Relaxed surfaces of Hf5O2 (C2/c)

Miller indices refer to the conventional cell with roughly a = 14.1 Å, b = 5.6 Å, c = 6.0 Å, beta = 104.8°. A slab's termination, or an adsorbate's site, needn't be the most stable one. Unless it was free, the lattice is the bulk crystal's, which may come from another functional.

A (100) slab with H added as an adsorbate (1 H, 40 Hf and 16 O atoms), relaxed in r2SCAN with the first 28 atoms held:
57
Lattice="5.6181 6.007 0 -5.6181 6.007 0 0 0 27.1824" pbc="T T F"
Hf 0.391 2.258 6.442
Hf -0.391 5.262 6.442
Hf 0.391 8.265 6.442
Hf -0.391 11.269 6.442
O 1.358 4.154 6.845
O -1.358 7.158 6.845
O 4.26 7.158 6.845
O 1.358 10.161 6.845
Hf -2.369 3.178 7.472
Hf -3.249 6.182 7.472
Hf 2.369 6.182 7.472
Hf -2.369 9.185 7.472
Hf -0.503 0.961 8.983
Hf 0.503 3.965 8.983
Hf -0.503 6.968 8.983
Hf 0.503 9.972 8.983
Hf -2.336 4.799 10.298
Hf 3.282 4.799 10.298
Hf -3.282 7.803 10.298
Hf 2.336 7.803 10.298
O 1.387 3.725 11.01
O -1.387 6.729 11.01
O 4.231 6.729 11.01
O 1.387 9.732 11.01
Hf -0.473 2.667 11.67
Hf -5.145 5.67 11.67
Hf 0.473 5.67 11.67
Hf -0.473 8.674 11.67
Hf 2.334 3.458 13.015
Hf -2.333 6.466 13.015
Hf 3.28 6.461 13.01
Hf 2.336 9.471 13.011
O -1.427 2.402 13.68
O -4.189 5.41 13.676
O 1.421 5.4 13.668
O -1.421 8.416 13.676
Hf 0.471 1.331 14.379
Hf -0.473 4.325 14.38
Hf 0.47 7.33 14.387
Hf -0.47 10.343 14.372
Hf -3.309 5.168 15.707
Hf 2.304 5.177 15.707
Hf 3.297 8.147 15.7
Hf -2.298 8.183 15.711
Hf 0.436 2.959 17.198
Hf -0.442 5.974 17.197
Hf 5.178 5.964 17.161
Hf 0.421 8.984 17.215
O -1.458 1.965 17.834
O -4.17 4.984 17.847
O 1.419 4.976 17.75
O -1.446 7.998 17.86
Hf -2.415 3.857 18.239
Hf -3.198 6.88 18.235
Hf 3.188 3.893 18.328
Hf 2.446 6.793 18.302
H 3.004 5.402 19.674

A (100) slab with H added as an adsorbate (1 H, 40 Hf and 16 O atoms), relaxed in r2SCAN with the first 28 atoms held:
57
Lattice="5.6181 6.007 0 -5.6181 6.007 0 0 0 27.1824" pbc="T T F"
Hf 0.391 2.258 6.442
Hf -0.391 5.262 6.442
Hf 0.391 8.265 6.442
Hf -0.391 11.269 6.442
O 1.358 4.154 6.845
O -1.358 7.158 6.845
O 4.26 7.158 6.845
O 1.358 10.161 6.845
Hf -2.369 3.178 7.472
Hf -3.249 6.182 7.472
Hf 2.369 6.182 7.472
Hf -2.369 9.185 7.472
Hf -0.503 0.961 8.983
Hf 0.503 3.965 8.983
Hf -0.503 6.968 8.983
Hf 0.503 9.972 8.983
Hf -2.336 4.799 10.298
Hf 3.282 4.799 10.298
Hf -3.282 7.803 10.298
Hf 2.336 7.803 10.298
O 1.387 3.725 11.01
O -1.387 6.729 11.01
O 4.231 6.729 11.01
O 1.387 9.732 11.01
Hf -0.473 2.667 11.67
Hf -5.145 5.67 11.67
Hf 0.473 5.67 11.67
Hf -0.473 8.674 11.67
Hf 2.336 3.463 13.016
Hf -2.338 6.462 13.006
Hf 3.285 6.46 13.011
Hf 2.337 9.467 13.013
O -1.423 2.405 13.671
O -4.196 5.403 13.672
O 1.424 5.408 13.678
O -1.424 8.411 13.672
Hf 0.471 1.324 14.377
Hf -0.475 4.335 14.392
Hf 0.473 7.333 14.374
Hf -0.465 10.333 14.394
Hf -3.289 5.174 15.698
Hf 2.318 5.174 15.704
Hf -2.298 8.151 15.699
Hf 3.315 8.159 15.697
Hf 0.452 2.962 17.182
Hf 5.21 5.967 17.213
Hf 0.488 8.957 17.198
Hf -0.419 5.961 17.261
O -1.418 1.968 17.832
O -4.135 4.988 17.847
O -1.417 7.981 17.818
O 1.482 4.971 17.852
Hf -2.365 3.853 18.221
Hf 3.24 3.862 18.223
Hf -3.178 6.865 18.235
Hf 2.451 6.862 18.259
H -1.716 5.608 19.03

A (100) slab with H added as an adsorbate (1 H, 40 Hf and 16 O atoms), relaxed in r2SCAN with the first 28 atoms held:
57
Lattice="5.6181 6.007 0 -5.6181 6.007 0 0 0 27.1824" pbc="T T F"
Hf 0.391 2.258 6.442
Hf -0.391 5.262 6.442
Hf 0.391 8.265 6.442
Hf -0.391 11.269 6.442
O 1.358 4.154 6.845
O -1.358 7.158 6.845
O 4.26 7.158 6.845
O 1.358 10.161 6.845
Hf -2.369 3.178 7.472
Hf -3.249 6.182 7.472
Hf 2.369 6.182 7.472
Hf -2.369 9.185 7.472
Hf -0.503 0.961 8.983
Hf 0.503 3.965 8.983
Hf -0.503 6.968 8.983
Hf 0.503 9.972 8.983
Hf -2.336 4.799 10.298
Hf 3.282 4.799 10.298
Hf -3.282 7.803 10.298
Hf 2.336 7.803 10.298
O 1.387 3.725 11.01
O -1.387 6.729 11.01
O 4.231 6.729 11.01
O 1.387 9.732 11.01
Hf -0.473 2.667 11.67
Hf -5.145 5.67 11.67
Hf 0.473 5.67 11.67
Hf -0.473 8.674 11.67
Hf 2.334 3.46 13.013
Hf -2.332 6.462 13.01
Hf 3.284 6.459 13.013
Hf 2.34 9.467 13.011
O -1.423 2.401 13.678
O -4.198 5.406 13.679
O 1.419 5.404 13.677
O -1.424 8.414 13.669
Hf 0.475 1.332 14.374
Hf -0.469 4.329 14.392
Hf 0.478 7.337 14.378
Hf -0.473 10.336 14.386
Hf -3.309 5.147 15.691
Hf 2.314 5.178 15.706
Hf -2.3 8.163 15.688
Hf 3.309 8.153 15.705
Hf 0.457 2.957 17.201
Hf -0.414 5.941 17.245
Hf 5.203 5.945 17.205
Hf 0.456 8.972 17.19
O -4.148 4.967 17.839
O 1.474 4.965 17.835
O -1.471 7.991 17.794
O -1.419 1.963 17.852
Hf -2.383 3.879 18.235
Hf 3.233 3.875 18.23
Hf -3.198 6.867 18.225
Hf 2.483 6.857 18.275
H 0.587 7.276 18.475

A (510) slab (40 Hf and 16 O atoms), relaxed in r2SCAN:
56
Lattice="6.007 0 0 -1.7778 15.5954 0 0 0 24.8192" pbc="T T F"
O 4.203 3.727 7.746
O 1.144 1.135 8.532
Hf -0.036 3.062 8.548
O 3.684 10.58 8.547
Hf 2.659 12.554 8.614
Hf 5.241 0.062 8.666
Hf 0.943 6.322 8.683
Hf 1.771 9.461 8.674
Hf 3.06 2.342 8.789
Hf 4.004 5.39 8.945
Hf -0.316 11.656 8.994
Hf 0.473 14.826 8.987
Hf 4.806 8.646 9.079
O 2.39 14.286 9.943
O 0.719 8.073 10.03
Hf 0.962 1.255 10.942
Hf 1.775 4.389 10.902
Hf 2.665 7.496 11.006
Hf 3.47 10.622 11.002
Hf 4.334 13.725 10.976
O 3.731 5.548 11.169
O -0.588 11.75 11.192
Hf 1.339 12.881 11.34
Hf 3.939 0.381 11.404
Hf 4.798 3.52 11.391
Hf -0.328 6.653 11.416
Hf 0.461 9.776 11.447
O 0.712 2.949 12.415
O 2.413 9.253 12.404
Hf 2.664 2.426 13.372
Hf 3.453 5.549 13.403
Hf 4.334 8.682 13.428
Hf -0.814 11.821 13.415
Hf 0.008 14.916 13.479
O 3.713 0.452 13.627
O -0.606 6.654 13.65
Hf 5.662 1.58 13.817
Hf 0.46 4.706 13.813
Hf 3.02 14.072 13.843
Hf 1.35 7.813 13.917
Hf 2.163 10.947 13.877
O 2.405 4.129 14.789
O -1.043 13.512 14.876
Hf 4.326 3.556 15.74
Hf 3.441 0.546 15.825
Hf 0.875 12.972 15.833
Hf 5.128 6.812 15.875
Hf 0.065 9.86 16.03
Hf 1.354 2.741 16.145
Hf 2.182 5.88 16.136
Hf 3.891 12.14 16.153
Hf -1.312 15.244 16.205
O 5.448 1.622 16.272
Hf 3.161 9.14 16.271
O 1.981 11.067 16.287
O 4.929 8.475 17.073

A (510) slab with H added as an adsorbate (1 H, 40 Hf and 16 O atoms), relaxed in r2SCAN with the first 29 atoms held:
57
Lattice="6.007 0 0 -1.7778 15.5954 0 0 0 24.8192" pbc="T T F"
O 4.203 3.727 6.496
O 1.144 1.135 7.282
Hf -0.036 3.062 7.298
O 3.684 10.58 7.297
Hf 5.241 0.062 7.416
Hf 0.943 6.322 7.433
Hf 1.771 9.461 7.424
Hf 2.659 12.554 7.364
Hf 3.06 2.342 7.539
Hf 4.004 5.39 7.695
Hf -0.316 11.656 7.744
Hf 0.473 14.826 7.737
Hf 4.806 8.646 7.829
O 2.39 14.286 8.693
O 0.719 8.073 8.78
Hf 0.962 1.255 9.692
Hf 1.775 4.389 9.652
Hf 4.334 13.725 9.726
Hf 2.665 7.496 9.756
Hf 3.47 10.622 9.752
O 3.731 5.548 9.919
O -0.588 11.75 9.942
Hf 4.798 3.52 10.141
Hf 1.339 12.881 10.09
Hf 3.939 0.381 10.154
Hf -0.328 6.653 10.166
Hf 0.461 9.776 10.197
O 0.712 2.949 11.165
O 2.413 9.253 11.154
Hf 2.667 2.431 12.121
Hf 3.453 5.553 12.155
Hf 4.334 8.683 12.183
Hf -0.812 11.821 12.162
Hf 0.003 14.911 12.221
O 3.72 0.452 12.385
O -0.61 6.655 12.4
Hf 5.671 1.583 12.577
Hf 0.461 4.712 12.557
Hf 2.158 10.938 12.63
Hf 3.013 14.067 12.583
Hf 1.348 7.811 12.666
O 2.4 4.128 13.546
O -1.061 13.515 13.634
Hf 4.325 3.557 14.494
Hf 3.448 0.535 14.553
Hf 5.137 6.813 14.628
Hf 0.866 12.968 14.572
Hf 0.062 9.859 14.783
Hf 1.35 2.771 14.899
Hf 2.184 5.893 14.886
Hf 3.886 12.129 14.904
O 5.428 1.63 15.014
Hf 3.16 9.134 15.025
O 1.975 11.064 15.037
Hf -1.326 15.233 14.956
H 1.824 0.955 15.788
O 4.929 8.471 15.827

A (510) slab with H added as an adsorbate (1 H, 40 Hf and 16 O atoms), relaxed in r2SCAN with the first 29 atoms held:
57
Lattice="6.007 0 0 -1.7778 15.5954 0 0 0 24.8192" pbc="T T F"
O 4.203 3.727 6.496
O 1.144 1.135 7.282
Hf -0.036 3.062 7.298
O 3.684 10.58 7.297
Hf 5.241 0.062 7.416
Hf 0.943 6.322 7.433
Hf 1.771 9.461 7.424
Hf 2.659 12.554 7.364
Hf 3.06 2.342 7.539
Hf 4.004 5.39 7.695
Hf -0.316 11.656 7.744
Hf 0.473 14.826 7.737
Hf 4.806 8.646 7.829
O 2.39 14.286 8.693
O 0.719 8.073 8.78
Hf 0.962 1.255 9.692
Hf 1.775 4.389 9.652
Hf 4.334 13.725 9.726
Hf 2.665 7.496 9.756
Hf 3.47 10.622 9.752
O 3.731 5.548 9.919
O -0.588 11.75 9.942
Hf 4.798 3.52 10.141
Hf 1.339 12.881 10.09
Hf 3.939 0.381 10.154
Hf -0.328 6.653 10.166
Hf 0.461 9.776 10.197
O 0.712 2.949 11.165
O 2.413 9.253 11.154
Hf 2.667 2.433 12.117
Hf 3.454 5.55 12.153
Hf 4.333 8.678 12.176
Hf -0.804 11.816 12.173
Hf 0.01 14.927 12.236
O 3.715 0.453 12.377
O -0.605 6.652 12.4
Hf 5.663 1.586 12.567
Hf 0.463 4.707 12.563
Hf 2.154 10.932 12.619
Hf 3.022 14.078 12.604
Hf 1.348 7.811 12.666
O 2.408 4.131 13.54
O -1.043 13.512 13.598
Hf 4.327 3.557 14.489
Hf 3.442 0.564 14.57
Hf 5.132 6.811 14.626
Hf 0.869 12.985 14.572
Hf 0.071 9.856 14.783
Hf 1.361 2.744 14.896
Hf 2.186 5.889 14.882
Hf 3.873 12.162 14.927
O 5.46 1.615 15.015
Hf 3.171 9.147 15.02
O 1.993 11.066 15.019
Hf -1.323 15.253 14.973
O 4.934 8.473 15.826
H -0.827 13.453 15.952

A (510) slab with H added as an adsorbate (1 H, 40 Hf and 16 O atoms), relaxed in r2SCAN with the first 29 atoms held:
57
Lattice="6.007 0 0 -1.7778 15.5954 0 0 0 24.8192" pbc="T T F"
O 4.203 3.727 6.496
O 1.144 1.135 7.282
Hf -0.036 3.062 7.298
O 3.684 10.58 7.297
Hf 5.241 0.062 7.416
Hf 0.943 6.322 7.433
Hf 1.771 9.461 7.424
Hf 2.659 12.554 7.364
Hf 3.06 2.342 7.539
Hf 4.004 5.39 7.695
Hf -0.316 11.656 7.744
Hf 0.473 14.826 7.737
Hf 4.806 8.646 7.829
O 2.39 14.286 8.693
O 0.719 8.073 8.78
Hf 0.962 1.255 9.692
Hf 1.775 4.389 9.652
Hf 4.334 13.725 9.726
Hf 2.665 7.496 9.756
Hf 3.47 10.622 9.752
O 3.731 5.548 9.919
O -0.588 11.75 9.942
Hf 4.798 3.52 10.141
Hf 1.339 12.881 10.09
Hf 3.939 0.381 10.154
Hf -0.328 6.653 10.166
Hf 0.461 9.776 10.197
O 0.712 2.949 11.165
O 2.413 9.253 11.154
Hf 2.663 2.427 12.118
Hf 3.452 5.55 12.151
Hf 4.335 8.681 12.178
Hf -0.807 11.831 12.167
Hf 0.012 14.92 12.212
O 3.713 0.458 12.398
O -0.608 6.657 12.399
Hf 5.657 1.587 12.568
Hf 0.457 4.709 12.561
Hf 2.179 10.948 12.619
Hf 3.019 14.072 12.599
Hf 1.349 7.813 12.662
O 2.402 4.134 13.537
O -1.029 13.522 13.655
Hf 4.319 3.563 14.484
Hf 3.403 0.532 14.594
Hf 5.131 6.817 14.624
Hf 0.88 12.979 14.618
Hf 0.073 9.862 14.777
Hf 1.346 2.745 14.882
Hf 2.183 5.892 14.882
Hf 3.887 12.131 14.893
O 5.425 1.609 14.989
Hf 3.168 9.149 15.019
O 1.98 11.084 15.023
Hf -1.306 15.276 14.957
H 0.508 14.689 15.686
O 4.932 8.479 15.822

A (112) slab (40 Hf and 16 O atoms), relaxed in r2SCAN:
56
Lattice="7.5499 0 0 -2.7661 12.4372 0 0 0 24.7432" pbc="T T F"
O 0.941 5.184 7.74
O 1.278 1.148 8.517
Hf 2.479 6.291 8.506
Hf 6.594 1.411 8.593
O 4.726 6.194 8.556
Hf -1.653 11.377 8.583
Hf 4.516 3.953 8.657
Hf 0.44 8.887 8.681
Hf 1.395 3.442 8.782
Hf -0.587 5.946 8.885
Hf 3.459 1.016 9.026
Hf 4.907 8.416 9.017
Hf 2.894 10.992 8.958
O 5.035 2.268 9.95
O -1.157 9.74 9.973
Hf 1.05 1.065 10.937
Hf 6.614 3.588 10.898
Hf 2.462 8.55 10.932
Hf 0.434 11.009 10.922
Hf 4.533 6.048 10.972
O -0.796 5.798 11.11
O 2.665 10.815 11.177
Hf 4.876 10.576 11.347
Hf 5.536 0.616 11.377
Hf 3.478 3.123 11.375
Hf 1.448 5.625 11.369
Hf -0.659 8.055 11.378
O 7.049 1.932 12.375
O 2.996 6.863 12.368
Hf 3.155 0.74 13.365
Hf 1.047 3.17 13.374
Hf -0.983 5.672 13.368
Hf 4.51 8.179 13.366
Hf 2.403 10.656 13.397
O 3.291 2.997 13.633
O 4.614 10.417 13.566
Hf 0.034 0.246 13.811
Hf 5.512 2.747 13.771
Hf 3.431 5.207 13.845
Hf 1.445 7.73 13.806
Hf -0.705 10.223 13.821
O 5.01 6.527 14.794
O 0.886 11.492 14.771
Hf 5.139 0.379 15.727
Hf -0.963 7.779 15.717
Hf 4.385 10.24 15.785
Hf 3.082 2.85 15.858
Hf 1.1 5.353 15.961
Hf 5.529 4.842 16.087
Hf 3.451 7.384 16.15
Hf -0.711 12.346 16.062
Hf 0.016 2.504 16.238
O 5.319 2.601 16.188
O 1.218 7.647 16.226
Hf 1.382 9.855 16.16
O 1.554 3.611 17.003

A (112) slab with H added as an adsorbate (1 H, 40 Hf and 16 O atoms), relaxed in r2SCAN with the first 29 atoms held:
57
Lattice="7.5499 0 0 -2.7661 12.4372 0 0 0 24.7432" pbc="T T F"
O 0.941 5.184 6.49
O 1.278 1.148 7.267
Hf 6.594 1.411 7.343
O 4.726 6.194 7.306
Hf 2.479 6.291 7.256
Hf -1.653 11.377 7.333
Hf 4.516 3.953 7.407
Hf 0.44 8.887 7.431
Hf 1.395 3.442 7.532
Hf -0.587 5.946 7.635
Hf 2.894 10.992 7.708
Hf 3.459 1.016 7.776
Hf 4.907 8.416 7.766
O 5.035 2.268 8.7
O -1.157 9.74 8.723
Hf 6.614 3.588 9.648
Hf 1.05 1.065 9.687
Hf 4.533 6.048 9.722
Hf 2.462 8.55 9.682
Hf 0.434 11.009 9.672
O -0.796 5.798 9.86
O 2.665 10.815 9.927
Hf 5.536 0.616 10.127
Hf 3.478 3.123 10.125
Hf 1.448 5.625 10.119
Hf -0.659 8.055 10.128
Hf 4.876 10.576 10.097
O 7.049 1.932 11.125
O 2.996 6.863 11.118
Hf 3.157 0.742 12.118
Hf 1.05 3.167 12.134
Hf -0.987 5.674 12.116
Hf 4.513 8.177 12.108
Hf 2.399 10.653 12.147
O 4.616 10.423 12.32
O 3.294 2.994 12.383
Hf 0.037 0.239 12.548
Hf 5.516 2.747 12.523
Hf 3.439 5.199 12.586
Hf 1.459 7.734 12.566
Hf -0.703 10.225 12.558
O 0.877 11.485 13.538
O 5 6.528 13.553
Hf 5.139 0.379 14.478
Hf -0.962 7.783 14.463
Hf 4.41 10.255 14.509
Hf 3.086 2.857 14.611
Hf 1.114 5.349 14.693
Hf 5.543 4.838 14.84
Hf -0.73 12.37 14.811
O 5.327 2.597 14.942
Hf 3.465 7.365 14.892
Hf 1.347 9.873 14.913
Hf 0.029 2.507 15.003
O 1.215 7.646 14.961
O 1.563 3.624 15.761
H 3.12 9.211 15.766

A (112) slab with H added as an adsorbate (1 H, 40 Hf and 16 O atoms), relaxed in r2SCAN with the first 29 atoms held:
57
Lattice="7.5499 0 0 -2.7661 12.4372 0 0 0 24.7432" pbc="T T F"
O 0.941 5.184 6.49
O 1.278 1.148 7.267
Hf 6.594 1.411 7.343
O 4.726 6.194 7.306
Hf 2.479 6.291 7.256
Hf -1.653 11.377 7.333
Hf 4.516 3.953 7.407
Hf 0.44 8.887 7.431
Hf 1.395 3.442 7.532
Hf -0.587 5.946 7.635
Hf 2.894 10.992 7.708
Hf 3.459 1.016 7.776
Hf 4.907 8.416 7.766
O 5.035 2.268 8.7
O -1.157 9.74 8.723
Hf 6.614 3.588 9.648
Hf 1.05 1.065 9.687
Hf 4.533 6.048 9.722
Hf 2.462 8.55 9.682
Hf 0.434 11.009 9.672
O -0.796 5.798 9.86
O 2.665 10.815 9.927
Hf 5.536 0.616 10.127
Hf 3.478 3.123 10.125
Hf 1.448 5.625 10.119
Hf -0.659 8.055 10.128
Hf 4.876 10.576 10.097
O 7.049 1.932 11.125
O 2.996 6.863 11.118
Hf 3.154 0.743 12.111
Hf 1.051 3.17 12.125
Hf -0.988 5.677 12.126
Hf 4.5 8.194 12.118
Hf 2.398 10.663 12.143
O 4.61 10.415 12.316
O 3.298 2.996 12.386
Hf 5.516 2.747 12.515
Hf 1.449 7.726 12.548
Hf 0.026 0.243 12.562
Hf 3.434 5.206 12.606
Hf -0.711 10.221 12.569
O 5.005 6.537 13.504
O 0.878 11.49 13.519
Hf 5.145 0.367 14.471
Hf -0.981 7.78 14.46
Hf 4.352 10.268 14.539
Hf 3.085 2.847 14.61
Hf 1.105 5.334 14.71
Hf -0.716 12.35 14.806
O 5.328 2.622 14.922
Hf 5.515 4.848 14.85
Hf 3.437 7.381 14.903
Hf 1.364 9.852 14.91
Hf 0.017 2.502 14.993
O 1.225 7.635 14.953
O 1.557 3.605 15.757
H 5.203 6.694 15.85

A (112) slab with H added as an adsorbate (1 H, 40 Hf and 16 O atoms), relaxed in r2SCAN with the first 29 atoms held:
57
Lattice="7.5499 0 0 -2.7661 12.4372 0 0 0 24.7432" pbc="T T F"
O 0.941 5.184 6.49
O 1.278 1.148 7.267
Hf 6.594 1.411 7.343
O 4.726 6.194 7.306
Hf 2.479 6.291 7.256
Hf -1.653 11.377 7.333
Hf 4.516 3.953 7.407
Hf 0.44 8.887 7.431
Hf 1.395 3.442 7.532
Hf -0.587 5.946 7.635
Hf 2.894 10.992 7.708
Hf 3.459 1.016 7.776
Hf 4.907 8.416 7.766
O 5.035 2.268 8.7
O -1.157 9.74 8.723
Hf 6.614 3.588 9.648
Hf 1.05 1.065 9.687
Hf 4.533 6.048 9.722
Hf 2.462 8.55 9.682
Hf 0.434 11.009 9.672
O -0.796 5.798 9.86
O 2.665 10.815 9.927
Hf 5.536 0.616 10.127
Hf 3.478 3.123 10.125
Hf 1.448 5.625 10.119
Hf -0.659 8.055 10.128
Hf 4.876 10.576 10.097
O 7.049 1.932 11.125
O 2.996 6.863 11.118
Hf 3.154 0.74 12.11
Hf 1.047 3.172 12.133
Hf -0.996 5.678 12.118
Hf 4.509 8.179 12.106
Hf 2.398 10.656 12.144
O 4.61 10.418 12.326
O 3.292 2.999 12.385
Hf 5.512 2.75 12.517
Hf 1.451 7.738 12.548
Hf 0.027 0.24 12.556
Hf 3.436 5.212 12.603
Hf -0.707 10.214 12.572
O 0.88 11.496 13.519
O 5.01 6.543 13.584
Hf 5.137 0.379 14.469
Hf -0.974 7.797 14.518
Hf 4.379 10.205 14.542
Hf 3.071 2.842 14.61
Hf 1.102 5.337 14.719
Hf 5.538 4.819 14.83
Hf -0.727 12.358 14.801
O 5.316 2.603 14.944
Hf 3.423 7.408 14.898
O 1.215 7.638 14.943
Hf 1.374 9.859 14.89
Hf 0.023 2.504 14.995
H 5.008 8.491 15.632
O 1.56 3.608 15.772
